Tetragonal MoCoPt6 from first principles

This crystal was built from CrCoPt6 (P4/mmm; itself a constructed crystal) by replacing Cr by Mo.

Structure relaxed by PBEsol in our DFT code. Also run on that structure: the hybrid HSE06 (our DFT code) and r2SCAN (VASP). Relaxed separately: the machine-learned potential MACE-MPA-0.

Computing times, on virtual CPUs of a shared AMD EPYC server
Method | k-points | One run
PBEsol (our DFT code) | 8×8×2 | 2.3 min on 2 CPUs
r2SCAN (VASP) | 8×8×2 | not given
r2SCAN-L (VASP) | 8×8×2 | not given
HSE06 (our DFT code) | 8×8×2 | 2.5 min on 16 CPUs
MACE-MPA-0 | n/a | under 1 s on 1 CPU
PBEsol+DMFT (w2dynamics) | 10×10×6 | not given
One run is the wall time to compute the 16-atom cell from scratch, at fixed geometry with those k-points, plus any analysis of its bands, orbitals and charges, which differs between methods. DMFT's k-points and times are for primitive cells, which can have fewer atoms, and one run covers its bands and all the iterations of its loop.

HSE06 tends to make a metal's bands too wide and its moments too large, so a GGA is often nearer to measurement. The density of states is a broadened average over interpolated bands, and can be 20% or more from the value at the Fermi level itself. Bulk MoCoPt6 was computed with one antiparallel order, which can lower its symmetry. At its relaxed geometry under PBEsol, the parallel order ends about 65 meV per magnetic atom lower, so the moment, gap and stability given are not the ground state's.

data_MoCoPt6
_symmetry_space_group_name_H-M 'P4/mmm'
_symmetry_Int_Tables_number 123
_cell_length_a 3.887
_cell_length_b 3.887
_cell_length_c 7.695
_cell_angle_alpha 90
_cell_angle_beta 90
_cell_angle_gamma 90
loop_
_atom_site_label
_atom_site_fract_x
_atom_site_fract_y
_atom_site_fract_z
Mo1 0 0 0
Co1 0 0 0.5
Pt1 0.5 0.5 0
Pt2 0.5 0.5 0.5
Pt3 0 0.5 0.2512

At 0 K, MACE-MPA-0 finds no imaginary vibration in a supercell of 64 atoms.

Property | Method and value
Formation energy (eV/atom) | PBEsol gives −0.148, MACE-MPA-0 gives −0.149
Volume per atom (Å³) | PBEsol gives 14.53, MACE-MPA-0 gives 15.12
Bulk modulus (GPa) | MACE-MPA-0 gives 259
Density of states within 0.4 eV of E_F (states/eV per atom) | PBEsol gives 1.22, HSE06 gives 0.57, r2SCAN gives 0.88

It has no band gap in PBEsol, and the states at the Fermi level are mainly Pt d and Co d. It has none in HSE06 either. Dynamical mean-field theory (PBEsol+DMFT in w2dynamics; U = 7.3 eV and J = 0.88 eV on Co d; U = 3.2 eV and J = 0.53 eV on Mo d) describes the paramagnet at 600 K. Such results depend on U and J. The paramagnet is a metal whose carriers scatter off the localised d electrons of Co, so no mass enhancement is given. It has unscreened d moments of up to 1.8 μB.